Relaxed structures from a DFT study of Re on W's site in free-standing monolayer WSe2 (2H) under 4% biaxial tension

They can include metastable forms and reference structures, such as a clean host or a free molecule. Learned potentials proposed many of the starting structures, and made any amorphous part.

A slab (ReSe72W35, charge +2, net moment 1 μB), relaxed in r2SCAN+rVV10:
108
Lattice="20.5869 0 0 -10.2934 17.8287 0 0 0 19" pbc="T T F"
Se 0.001 1.965 7.892
Se 3.43 1.98 7.878
Se 6.861 1.982 7.878
Se 10.294 1.983 7.879
Se 13.726 1.983 7.879
Se 17.157 1.98 7.879
Se -1.714 4.95 7.879
Se 1.713 4.95 7.878
Se 5.147 4.951 7.878
Se 8.578 4.953 7.879
Se 12.009 4.953 7.879
Se 15.439 4.951 7.879
Se -3.433 7.92 7.881
Se 0 7.922 7.879
Se 3.433 7.921 7.88
Se 6.864 7.924 7.879
Se 10.293 7.924 7.879
Se 13.723 7.923 7.879
Se -5.15 10.895 7.88
Se -1.716 10.894 7.881
Se 1.718 10.895 7.881
Se 5.151 10.896 7.88
Se 8.579 10.896 7.878
Se 12.007 10.896 7.878
Se -6.863 13.869 7.878
Se -3.432 13.868 7.879
Se 0.001 13.869 7.881
Se 3.434 13.869 7.88
Se 6.864 13.871 7.879
Se 10.294 13.87 7.878
Se -8.592 16.847 7.893
Se -5.149 16.838 7.877
Se -1.716 16.842 7.88
Se 1.719 16.842 7.881
Se 5.151 16.839 7.879
Se 8.592 16.848 7.894
Re 0 0.001 9.501
W 6.859 0.004 9.499
W 10.294 0.004 9.499
W 13.73 0.004 9.501
W 17.16 -0.001 9.502
W -1.711 2.968 9.5
W 1.712 2.97 9.5
W 5.146 2.972 9.499
W 8.577 2.973 9.499
W 12.009 2.973 9.5
W 15.44 2.972 9.501
W 0 5.941 9.5
W 3.431 5.937 9.499
W 6.862 5.942 9.499
W 10.293 5.944 9.499
W 13.724 5.943 9.5
W 17.154 5.937 9.5
W -1.716 8.911 9.499
W 1.716 8.911 9.5
W 5.15 8.913 9.499
W 8.579 8.915 9.499
W 12.007 8.915 9.499
W 15.437 8.913 9.499
W -3.434 11.886 9.499
W 0.001 11.886 9.499
W 3.435 11.887 9.5
W 6.868 11.889 9.5
W 10.293 11.888 9.499
W 13.72 11.888 9.499
W -8.577 14.861 9.5
W -5.148 14.859 9.499
W -1.716 14.86 9.499
W 1.719 14.86 9.5
W 5.15 14.86 9.501
W 8.579 14.862 9.501
W -6.864 17.826 9.499
Se 0.001 1.965 11.108
Se 3.431 1.98 11.121
Se 6.861 1.982 11.12
Se 10.293 1.984 11.12
Se 13.725 1.984 11.122
Se 17.157 1.981 11.123
Se -1.714 4.95 11.122
Se 1.714 4.951 11.121
Se 5.147 4.951 11.12
Se 8.577 4.953 11.119
Se 12.008 4.953 11.119
Se 15.439 4.952 11.122
Se -3.433 7.921 11.119
Se 0 7.922 11.12
Se 3.433 7.921 11.118
Se 6.864 7.923 11.119
Se 10.293 7.924 11.119
Se 13.723 7.924 11.119
Se -5.15 10.896 11.118
Se -1.717 10.894 11.118
Se 1.718 10.895 11.118
Se 5.151 10.896 11.119
Se 8.58 10.896 11.121
Se 12.007 10.896 11.12
Se -6.862 13.869 11.121
Se -3.432 13.868 11.119
Se 0.001 13.869 11.118
Se 3.434 13.869 11.12
Se 6.864 13.87 11.122
Se 10.294 13.869 11.122
Se -8.591 16.847 11.106
Se -5.148 16.838 11.121
Se -1.717 16.842 11.118
Se 1.718 16.842 11.119
Se 5.15 16.839 11.123
Se 8.593 16.848 11.108

A slab (ReSe72W35, charge +1), relaxed in r2SCAN+rVV10:
108
Lattice="20.5869 0 0 -10.2934 17.8287 0 0 0 19" pbc="T T F"
Se 0.001 1.965 7.893
Se 3.431 1.98 7.878
Se 6.863 1.981 7.877
Se 10.294 1.982 7.877
Se 13.725 1.982 7.878
Se 17.156 1.981 7.88
Se -1.715 4.952 7.879
Se 1.713 4.952 7.878
Se 5.148 4.951 7.876
Se 8.578 4.952 7.877
Se 12.008 4.952 7.877
Se 15.438 4.951 7.877
Se -3.432 7.922 7.879
Se 0 7.924 7.877
Se 3.432 7.922 7.879
Se 6.864 7.923 7.877
Se 10.293 7.923 7.876
Se 13.723 7.923 7.877
Se -5.149 10.895 7.878
Se -1.716 10.894 7.878
Se 1.718 10.895 7.879
Se 5.15 10.895 7.878
Se 8.579 10.894 7.877
Se 12.007 10.894 7.877
Se -6.861 13.867 7.878
Se -3.43 13.866 7.877
Se 0.002 13.867 7.878
Se 3.433 13.867 7.878
Se 6.863 13.869 7.879
Se 10.294 13.868 7.878
Se -8.591 16.846 7.894
Se -5.146 16.836 7.877
Se -1.715 16.84 7.878
Se 1.718 16.84 7.879
Se 5.149 16.838 7.879
Se 8.591 16.847 7.895
Re 0.001 0.001 9.501
W 6.861 0.002 9.499
W 10.294 0.003 9.499
W 13.729 0.003 9.501
W -1.711 2.969 9.501
W 1.713 2.971 9.5
W 5.147 2.971 9.499
W 8.578 2.971 9.499
W 12.009 2.972 9.5
W 15.44 2.972 9.501
W 0 5.943 9.5
W 3.433 5.938 9.499
W 6.862 5.942 9.499
W 10.293 5.943 9.499
W 13.724 5.942 9.499
W 17.153 5.939 9.5
W -1.716 8.912 9.499
W 1.716 8.912 9.499
W 5.149 8.913 9.499
W 8.579 8.914 9.499
W 12.007 8.913 9.499
W 15.438 8.913 9.499
W -3.433 11.885 9.499
W 0.001 11.886 9.499
W 3.434 11.886 9.5
W 6.866 11.887 9.5
W 10.293 11.886 9.499
W 13.72 11.885 9.499
W -8.577 14.859 9.5
W -5.146 14.856 9.499
W -1.715 14.858 9.499
W 1.718 14.858 9.5
W 5.148 14.859 9.501
W 8.578 14.861 9.501
W -6.862 17.825 9.5
W 6.865 17.827 9.502
Se 0.001 1.966 11.108
Se 3.432 1.98 11.121
Se 6.863 1.981 11.121
Se 10.293 1.982 11.121
Se 13.724 1.983 11.123
Se 17.156 1.981 11.123
Se -1.715 4.953 11.122
Se 1.714 4.953 11.122
Se 5.148 4.951 11.121
Se 8.578 4.952 11.12
Se 12.008 4.953 11.121
Se 15.438 4.952 11.123
Se -3.433 7.922 11.12
Se 0 7.924 11.122
Se 3.433 7.922 11.12
Se 6.864 7.922 11.121
Se 10.293 7.923 11.121
Se 13.723 7.923 11.121
Se -5.149 10.895 11.12
Se -1.716 10.895 11.12
Se 1.717 10.895 11.12
Se 5.149 10.895 11.121
Se 8.579 10.893 11.122
Se 12.008 10.894 11.121
Se -6.861 13.867 11.121
Se -3.43 13.866 11.121
Se 0.001 13.867 11.121
Se 3.432 13.867 11.122
Se 6.863 13.868 11.122
Se 10.294 13.867 11.122
Se -8.59 16.845 11.106
Se -5.146 16.836 11.122
Se -1.715 16.839 11.12
Se 1.717 16.84 11.121
Se 5.148 16.838 11.124
Se 8.593 16.847 11.108

A slab (ReSe72W35, net moment 1 μB), relaxed in r2SCAN+rVV10:
108
Lattice="20.5869 0 0 -10.2934 17.8287 0 0 0 19" pbc="T T F"
Se 0 1.972 7.907
Se 3.436 1.984 7.877
Se 6.865 1.981 7.882
Se 10.294 1.982 7.88
Se 13.723 1.981 7.882
Se 17.152 1.984 7.877
Se -1.716 4.959 7.879
Se 1.716 4.96 7.879
Se 5.148 4.955 7.881
Se 8.579 4.953 7.88
Se 12.009 4.953 7.88
Se 15.439 4.955 7.882
Se -3.432 7.926 7.88
Se 0 7.928 7.881
Se 3.432 7.927 7.879
Se 6.864 7.923 7.881
Se 10.294 7.923 7.879
Se 13.724 7.923 7.881
Se -5.145 10.894 7.879
Se -1.715 10.896 7.88
Se 1.715 10.896 7.88
Se 5.145 10.894 7.879
Se 8.577 10.893 7.882
Se 12.011 10.893 7.882
Se -6.857 13.864 7.879
Se -3.428 13.866 7.882
Se 0 13.867 7.88
Se 3.429 13.866 7.882
Se 6.857 13.864 7.879
Se 10.294 13.861 7.877
Se -8.588 16.843 7.908
Se -5.142 16.836 7.879
Se -1.714 16.838 7.88
Se 1.714 16.838 7.88
Se 5.142 16.836 7.879
Se 8.588 16.843 7.908
Re 0 0.001 9.5
W 3.447 0.008 9.5
W 10.294 0.001 9.5
W 13.722 -0.002 9.5
W 17.14 0.008 9.5
W 1.731 2.984 9.5
W 5.147 2.972 9.5
W 8.579 2.973 9.5
W 12.008 2.973 9.5
W 15.441 2.972 9.5
W 18.857 2.983 9.5
W -3.431 5.947 9.5
W 0 5.946 9.5
W 3.431 5.947 9.5
W 6.865 5.943 9.5
W 10.294 5.943 9.5
W 13.723 5.943 9.5
W -5.147 8.915 9.5
W -1.717 8.917 9.5
W 1.717 8.917 9.5
W 5.147 8.915 9.5
W 8.579 8.912 9.5
W 12.008 8.912 9.5
W -6.858 11.884 9.5
W -3.431 11.884 9.5
W 0 11.887 9.5
W 3.431 11.884 9.5
W 6.858 11.884 9.5
W 10.294 11.886 9.5
W 8.577 14.838 9.5
W 12.011 14.838 9.5
W -5.145 14.857 9.5
W -1.713 14.858 9.5
W 1.713 14.858 9.5
W 5.146 14.857 9.5
W -3.428 17.827 9.5
Se 0 1.972 11.092
Se 3.436 1.984 11.123
Se 6.865 1.981 11.118
Se 10.294 1.982 11.119
Se 13.723 1.981 11.118
Se 17.152 1.984 11.123
Se -1.716 4.959 11.121
Se 1.716 4.96 11.121
Se 5.148 4.955 11.118
Se 8.579 4.953 11.12
Se 12.009 4.953 11.12
Se 15.439 4.955 11.118
Se -3.432 7.926 11.12
Se 0 7.928 11.118
Se 3.432 7.926 11.12
Se 6.864 7.923 11.119
Se 10.294 7.923 11.12
Se 13.724 7.923 11.119
Se -5.145 10.894 11.121
Se -1.715 10.896 11.12
Se 1.715 10.896 11.12
Se 5.145 10.894 11.121
Se 8.577 10.893 11.118
Se 12.011 10.893 11.118
Se -6.857 13.864 11.121
Se -3.428 13.866 11.118
Se 0 13.867 11.12
Se 3.429 13.866 11.118
Se 6.857 13.863 11.121
Se 10.294 13.861 11.123
Se -8.587 16.843 11.092
Se -5.142 16.836 11.121
Se -1.714 16.838 11.12
Se 1.714 16.838 11.12
Se 5.142 16.836 11.121
Se 8.588 16.843 11.093

A slab (ReSe72W35, net moment 1 μB), relaxed in r2SCAN+rVV10:
108
Lattice="20.5869 0 0 -10.2934 17.8287 0 0 0 19" pbc="T T F"
Se 0 1.972 7.908
Se 3.436 1.985 7.877
Se 6.865 1.983 7.882
Se 10.294 1.984 7.881
Se 13.722 1.983 7.882
Se 17.151 1.985 7.877
Se -1.716 4.96 7.879
Se 1.716 4.96 7.879
Se 5.148 4.956 7.882
Se 8.579 4.955 7.88
Se 12.008 4.955 7.88
Se 15.439 4.956 7.882
Se -3.431 7.927 7.879
Se 0 7.928 7.881
Se 3.432 7.927 7.879
Se 6.863 7.925 7.881
Se 10.294 7.925 7.879
Se 13.724 7.925 7.881
Se -5.145 10.895 7.879
Se -1.715 10.897 7.88
Se 1.715 10.897 7.88
Se 5.145 10.895 7.879
Se 8.577 10.895 7.882
Se 12.011 10.895 7.882
Se -6.856 13.865 7.879
Se -3.428 13.867 7.882
Se 0 13.868 7.88
Se 3.429 13.867 7.882
Se 6.857 13.865 7.879
Se 10.294 13.863 7.877
Se -8.587 16.844 7.908
Se -5.141 16.838 7.879
Se -1.713 16.84 7.88
Se 1.714 16.84 7.88
Se 5.142 16.838 7.879
Se 8.587 16.844 7.907
Re 0 0 9.5
W 3.448 0.009 9.5
W 6.866 0 9.5
W 10.294 0.002 9.5
W 13.722 -0.001 9.5
W 17.14 0.009 9.5
W 1.731 2.984 9.5
W 5.147 2.973 9.5
W 8.579 2.975 9.5
W 12.008 2.975 9.5
W 15.44 2.973 9.5
W 18.856 2.984 9.5
W -3.431 5.949 9.5
W 0 5.946 9.5
W 3.431 5.948 9.5
W 6.865 5.944 9.5
W 10.294 5.945 9.5
W 13.723 5.944 9.5
W -5.146 8.916 9.5
W -1.717 8.917 9.5
W 1.717 8.917 9.5
W 5.147 8.916 9.5
W 8.579 8.914 9.5
W 12.008 8.914 9.5
W -6.858 11.886 9.5
W -3.43 11.885 9.5
W 0 11.887 9.5
W 3.431 11.885 9.5
W 6.858 11.886 9.5
W 10.294 11.888 9.5
W 8.576 14.839 9.5
W 12.012 14.839 9.5
W -5.145 14.858 9.5
W -1.713 14.859 9.5
W 1.713 14.859 9.5
W 5.145 14.858 9.5
Se 0 1.972 11.092
Se 3.436 1.985 11.123
Se 6.865 1.983 11.118
Se 10.294 1.984 11.12
Se 13.722 1.983 11.118
Se 17.151 1.985 11.123
Se -1.716 4.96 11.121
Se 1.716 4.96 11.121
Se 5.148 4.956 11.118
Se 8.579 4.955 11.12
Se 12.008 4.955 11.12
Se 15.439 4.956 11.118
Se -3.431 7.927 11.12
Se 0 7.928 11.118
Se 3.432 7.927 11.12
Se 6.863 7.925 11.119
Se 10.294 7.925 11.12
Se 13.724 7.925 11.119
Se -5.145 10.895 11.121
Se -1.715 10.897 11.12
Se 1.715 10.897 11.12
Se 5.145 10.895 11.121
Se 8.577 10.895 11.118
Se 12.011 10.895 11.118
Se -6.856 13.865 11.121
Se -3.428 13.867 11.118
Se 0 13.868 11.12
Se 3.428 13.867 11.118
Se 6.857 13.865 11.121
Se 10.294 13.863 11.123
Se -8.586 16.844 11.093
Se -5.142 16.838 11.121
Se -1.713 16.84 11.12
Se 1.714 16.839 11.121
Se 5.142 16.838 11.121
Se 8.587 16.844 11.093

A slab (ReSe72W35, charge +1), relaxed in HSE06:
108
Lattice="20.5122 0 0 -10.2561 17.7641 0 0 0 19" pbc="T T F"
Se 0.002 1.958 7.898
Se 3.418 1.972 7.883
Se 6.837 1.974 7.882
Se 10.256 1.975 7.881
Se 13.675 1.976 7.88
Se 17.095 1.974 7.882
Se -1.708 4.935 7.882
Se 1.707 4.935 7.883
Se 5.128 4.933 7.883
Se 8.546 4.934 7.882
Se 11.964 4.935 7.881
Se 15.382 4.934 7.881
Se -3.42 7.894 7.883
Se 0 7.896 7.882
Se 3.42 7.893 7.884
Se 6.838 7.894 7.882
Se 10.255 7.894 7.882
Se 13.673 7.895 7.882
Se -5.13 10.855 7.883
Se -1.71 10.855 7.883
Se 1.711 10.855 7.883
Se 5.131 10.856 7.883
Se 8.548 10.855 7.882
Se 11.963 10.855 7.882
Se -6.836 13.817 7.883
Se -3.417 13.815 7.882
Se 0.001 13.817 7.882
Se 3.42 13.817 7.881
Se 6.838 13.818 7.882
Se 10.257 13.818 7.882
Se -8.559 16.785 7.899
Se -5.127 16.775 7.883
Se -1.71 16.778 7.883
Se 1.711 16.779 7.882
Se 5.13 16.777 7.881
Se 8.563 16.786 7.898
Re 0.002 0 9.501
W 6.835 0.002 9.501
W 10.257 0.002 9.499
W 13.679 0.003 9.499
W -1.703 2.959 9.5
W 1.705 2.959 9.501
W 5.127 2.959 9.501
W 8.546 2.961 9.5
W 11.965 2.961 9.499
W 15.385 2.961 9.499
W -0.001 5.922 9.501
W 3.419 5.917 9.501
W 6.837 5.92 9.501
W 10.255 5.921 9.5
W 13.674 5.921 9.5
W 17.092 5.918 9.5
W -1.71 8.88 9.5
W 1.709 8.881 9.501
W 5.13 8.881 9.501
W 8.547 8.882 9.501
W 11.964 8.882 9.5
W 15.381 8.881 9.5
W -3.42 11.842 9.5
W 0.001 11.843 9.5
W 3.421 11.844 9.5
W 6.841 11.845 9.5
W 10.255 11.844 9.501
W 13.671 11.843 9.501
W -8.545 14.808 9.501
W -5.127 14.802 9.501
W -1.709 14.804 9.5
W 1.712 14.805 9.499
W 5.129 14.805 9.499
W 8.547 14.81 9.5
W -6.84 17.76 9.501
W 6.842 17.761 9.499
Se 0.001 1.957 11.103
Se 3.418 1.973 11.12
Se 6.838 1.974 11.119
Se 10.256 1.975 11.118
Se 13.675 1.975 11.117
Se 17.094 1.974 11.118
Se -1.709 4.935 11.118
Se 1.707 4.935 11.119
Se 5.129 4.933 11.12
Se 8.547 4.934 11.119
Se 11.964 4.934 11.118
Se 15.382 4.934 11.118
Se -3.421 7.894 11.117
Se -0.001 7.897 11.119
Se 3.419 7.894 11.118
Se 6.838 7.894 11.119
Se 10.255 7.894 11.119
Se 13.673 7.894 11.118
Se -5.13 10.855 11.118
Se -1.709 10.855 11.117
Se 1.711 10.856 11.117
Se 5.13 10.856 11.117
Se 8.547 10.855 11.119
Se 11.963 10.855 11.119
Se -6.835 13.816 11.119
Se -3.416 13.815 11.119
Se 0.002 13.817 11.117
Se 3.42 13.817 11.117
Se 6.837 13.819 11.118
Se 10.256 13.818 11.119
Se -8.56 16.785 11.103
Se -5.127 16.774 11.119
Se -1.709 16.778 11.117
Se 1.711 16.779 11.116
Se 5.129 16.777 11.117
Se 8.562 16.786 11.102

A slab (ReSe72W35, net moment 1 μB), relaxed in HSE06:
108
Lattice="20.5122 0 0 -10.2561 17.7641 0 0 0 19" pbc="T T F"
Se 0.001 1.964 7.915
Se 3.425 1.977 7.879
Se 6.84 1.973 7.886
Se 10.256 1.975 7.884
Se 13.672 1.973 7.886
Se 17.088 1.978 7.879
Se -1.71 4.942 7.882
Se 1.71 4.942 7.882
Se 5.128 4.937 7.886
Se 8.547 4.935 7.883
Se 11.964 4.935 7.883
Se 15.383 4.938 7.886
Se -3.419 7.898 7.882
Se 0 7.899 7.885
Se 3.419 7.898 7.883
Se 6.838 7.894 7.884
Se 10.256 7.894 7.883
Se 13.674 7.895 7.884
Se -5.126 10.854 7.883
Se -1.709 10.856 7.883
Se 1.709 10.856 7.883
Se 5.126 10.854 7.882
Se 8.544 10.854 7.886
Se 11.967 10.854 7.886
Se -6.831 13.812 7.882
Se -3.416 13.815 7.885
Se 0 13.816 7.883
Se 3.416 13.815 7.885
Se 6.832 13.812 7.882
Se 10.257 13.809 7.879
Se -8.555 16.782 7.915
Se -5.121 16.774 7.882
Se -1.707 16.776 7.882
Se 1.706 16.776 7.882
Se 5.122 16.775 7.882
Se 8.557 16.782 7.915
Re 0.002 0 9.5
W 3.44 0.01 9.5
W 10.256 0 9.5
W 17.073 0.01 9.5
W 1.729 2.974 9.5
W 5.127 2.96 9.5
W 8.548 2.963 9.5
W 11.964 2.963 9.5
W 15.385 2.961 9.5
W 18.785 2.974 9.5
W -3.418 5.928 9.5
W 0 5.923 9.5
W 3.417 5.927 9.5
W 6.839 5.921 9.5
W 10.256 5.921 9.5
W 13.672 5.921 9.5
W -5.128 8.882 9.5
W -1.711 8.885 9.5
W 1.711 8.885 9.5
W 5.128 8.882 9.5
W 8.548 8.88 9.5
W 11.964 8.88 9.5
W -6.832 11.84 9.5
W -3.417 11.84 9.5
W 0 11.843 9.5
W 3.418 11.84 9.5
W 6.831 11.841 9.5
W 10.256 11.844 9.5
W -5.127 14.803 9.5
W -1.706 14.804 9.5
W 1.706 14.804 9.499
W 5.127 14.803 9.5
W 8.546 14.78 9.5
W 11.967 14.78 9.5
W -3.414 17.76 9.5
W 3.414 17.76 9.499
Se 0.001 1.964 11.085
Se 3.425 1.977 11.121
Se 6.84 1.973 11.114
Se 10.256 1.975 11.116
Se 13.672 1.973 11.113
Se 17.088 1.978 11.12
Se -1.71 4.942 11.117
Se 1.71 4.942 11.118
Se 5.128 4.937 11.114
Se 8.547 4.935 11.117
Se 11.965 4.935 11.117
Se 15.383 4.938 11.114
Se -3.419 7.898 11.117
Se 0 7.899 11.114
Se 3.419 7.898 11.117
Se 6.838 7.894 11.116
Se 10.256 7.894 11.117
Se 13.674 7.895 11.116
Se -5.125 10.854 11.117
Se -1.708 10.856 11.117
Se 1.709 10.857 11.117
Se 5.125 10.854 11.117
Se 8.544 10.854 11.114
Se 11.967 10.854 11.114
Se -6.831 13.811 11.118
Se -3.415 13.815 11.114
Se 0 13.816 11.117
Se 3.416 13.815 11.114
Se 6.832 13.812 11.118
Se 10.256 13.809 11.121
Se -8.555 16.782 11.085
Se -5.121 16.774 11.118
Se -1.707 16.776 11.117
Se 1.706 16.776 11.117
Se 5.122 16.775 11.118
Se 8.557 16.782 11.085

A slab (ReSe72W35, charge -1), relaxed in r2SCAN+rVV10:
108
Lattice="20.5869 0 0 -10.2934 17.8287 0 0 0 19" pbc="T T F"
Se 0 1.977 7.917
Se 3.439 1.987 7.877
Se 6.866 1.981 7.886
Se 10.294 1.984 7.883
Se 13.721 1.981 7.885
Se 17.149 1.987 7.877
Se -1.716 4.964 7.881
Se 1.717 4.964 7.881
Se 5.147 4.957 7.886
Se 8.579 4.954 7.882
Se 12.009 4.954 7.882
Se 15.44 4.957 7.886
Se -3.431 7.93 7.881
Se 0 7.931 7.885
Se 3.431 7.93 7.881
Se 6.863 7.925 7.883
Se 10.294 7.924 7.882
Se 13.724 7.925 7.883
Se -5.143 10.894 7.881
Se -1.714 10.898 7.881
Se 1.715 10.898 7.881
Se 5.143 10.894 7.881
Se 8.575 10.895 7.886
Se 12.012 10.895 7.886
Se -6.854 13.863 7.881
Se -3.426 13.866 7.885
Se 0 13.867 7.881
Se 3.427 13.866 7.885
Se 6.854 13.863 7.881
Se 10.294 13.86 7.877
Se -8.584 16.843 7.918
Se -5.138 16.836 7.881
Se -1.712 16.838 7.881
Se 1.712 16.838 7.881
Se 5.139 16.836 7.881
Se 8.585 16.843 7.918
Re 0 0.003 9.5
W 3.46 0.016 9.5
W 10.294 0 9.5
W 17.128 0.015 9.5
W 1.742 2.992 9.5
W 5.146 2.972 9.5
W 8.579 2.976 9.5
W 12.008 2.976 9.5
W 15.441 2.972 9.5
W 18.845 2.992 9.5
W 0 5.947 9.5
W 6.865 5.944 9.5
W 10.294 5.944 9.5
W 13.722 5.944 9.5
W -3.429 5.954 9.5
W 3.429 5.954 9.5
W -5.145 8.916 9.5
W -1.718 8.92 9.5
W 1.718 8.92 9.5
W 5.145 8.916 9.5
W 8.58 8.913 9.5
W 12.008 8.913 9.5
W -6.853 11.884 9.5
W -3.429 11.883 9.5
W 0 11.887 9.5
W 3.429 11.883 9.5
W 6.853 11.884 9.5
W 10.294 11.888 9.5
W 8.575 14.826 9.5
W 12.012 14.826 9.5
W -5.143 14.857 9.5
W -1.71 14.859 9.5
W 1.711 14.859 9.5
W 5.144 14.858 9.5
W -3.424 17.824 9.5
W 3.425 17.824 9.5
Se 0 1.977 11.082
Se 3.439 1.987 11.123
Se 6.866 1.981 11.114
Se 10.294 1.983 11.116
Se 13.722 1.981 11.114
Se 17.149 1.987 11.123
Se -1.716 4.964 11.119
Se 1.717 4.964 11.119
Se 5.147 4.957 11.114
Se 8.579 4.954 11.118
Se 12.009 4.954 11.118
Se 15.44 4.957 11.114
Se -3.431 7.93 11.119
Se 0 7.931 11.115
Se 3.431 7.93 11.119
Se 6.863 7.925 11.116
Se 10.294 7.924 11.118
Se 13.724 7.925 11.116
Se -5.143 10.894 11.119
Se -1.714 10.898 11.119
Se 1.715 10.898 11.119
Se 5.143 10.895 11.119
Se 8.575 10.895 11.114
Se 12.012 10.895 11.114
Se -6.854 13.863 11.119
Se -3.426 13.866 11.115
Se 0 13.867 11.119
Se 3.427 13.866 11.115
Se 6.854 13.863 11.119
Se 10.294 13.86 11.123
Se -8.584 16.843 11.082
Se -5.138 16.836 11.119
Se -1.712 16.838 11.119
Se 1.712 16.838 11.119
Se 5.139 16.836 11.119
Se 8.585 16.843 11.082

A slab (ReSe72W35, charge -1, net moment 2 μB), relaxed in r2SCAN+rVV10:
108
Lattice="20.5869 0 0 -10.2934 17.8287 0 0 0 19" pbc="T T F"
Se 0.001 1.975 7.909
Se 3.436 1.987 7.882
Se 6.865 1.984 7.884
Se 10.294 1.985 7.883
Se 13.723 1.984 7.884
Se 17.151 1.987 7.882
Se -1.715 4.964 7.882
Se 1.715 4.964 7.882
Se 5.148 4.957 7.884
Se 8.579 4.956 7.883
Se 12.008 4.956 7.883
Se 15.439 4.957 7.884
Se -3.431 7.929 7.882
Se 0 7.932 7.883
Se 3.432 7.929 7.883
Se 6.863 7.926 7.883
Se 10.294 7.926 7.882
Se 13.724 7.926 7.883
Se -5.144 10.896 7.882
Se -1.714 10.899 7.882
Se 1.715 10.899 7.882
Se 5.145 10.896 7.883
Se 8.577 10.896 7.884
Se 12.011 10.896 7.884
Se -6.854 13.866 7.882
Se -3.427 13.867 7.883
Se 0 13.869 7.882
Se 3.427 13.867 7.883
Se 6.854 13.866 7.882
Se 10.294 13.864 7.881
Se -8.587 16.845 7.912
Se -5.14 16.837 7.882
Se -1.713 16.841 7.882
Se 1.714 16.841 7.882
Se 5.141 16.837 7.882
Se 8.588 16.846 7.912
Re 0.002 0.006 9.5
W 3.45 0.009 9.5
W 6.866 0.002 9.499
W 10.294 0.003 9.5
W 13.721 0.002 9.5
W 17.138 0.009 9.5
W 1.729 2.988 9.5
W 5.149 2.975 9.5
W 8.579 2.976 9.5
W 12.008 2.976 9.5
W 15.439 2.975 9.5
W 18.858 2.988 9.5
W -3.431 5.95 9.5
W 6.864 5.946 9.5
W 10.294 5.946 9.5
W 13.724 5.946 9.5
W 0 5.952 9.5
W 3.432 5.95 9.5
W -5.146 8.917 9.5
W -1.716 8.92 9.5
W 1.717 8.92 9.5
W 5.147 8.917 9.5
W 8.579 8.915 9.5
W 12.009 8.915 9.5
W -6.858 11.886 9.5
W -3.429 11.887 9.5
W 0 11.889 9.5
W 3.43 11.887 9.5
W 6.858 11.886 9.5
W 10.294 11.887 9.5
W 8.573 14.839 9.5
W 12.014 14.838 9.5
W -5.142 14.858 9.499
W -1.713 14.86 9.499
W 1.713 14.86 9.5
W 5.142 14.857 9.5
Se 0 1.976 11.091
Se 3.436 1.987 11.118
Se 6.865 1.984 11.116
Se 10.294 1.984 11.117
Se 13.723 1.984 11.116
Se 17.151 1.987 11.118
Se -1.715 4.964 11.118
Se 1.715 4.964 11.118
Se 5.148 4.957 11.116
Se 8.579 4.956 11.117
Se 12.009 4.956 11.117
Se 15.439 4.957 11.116
Se -3.431 7.929 11.117
Se 0 7.932 11.116
Se 3.432 7.929 11.117
Se 6.863 7.926 11.117
Se 10.294 7.926 11.117
Se 13.725 7.926 11.116
Se -5.144 10.896 11.117
Se -1.714 10.899 11.117
Se 1.715 10.899 11.117
Se 5.145 10.896 11.118
Se 8.577 10.896 11.115
Se 12.011 10.896 11.115
Se -6.854 13.866 11.118
Se -3.427 13.867 11.116
Se 0 13.869 11.117
Se 3.427 13.867 11.116
Se 6.854 13.866 11.118
Se 10.294 13.864 11.119
Se -8.586 16.845 11.088
Se -5.14 16.838 11.117
Se -1.713 16.841 11.117
Se 1.714 16.841 11.117
Se 5.141 16.837 11.117
Se 8.588 16.845 11.088
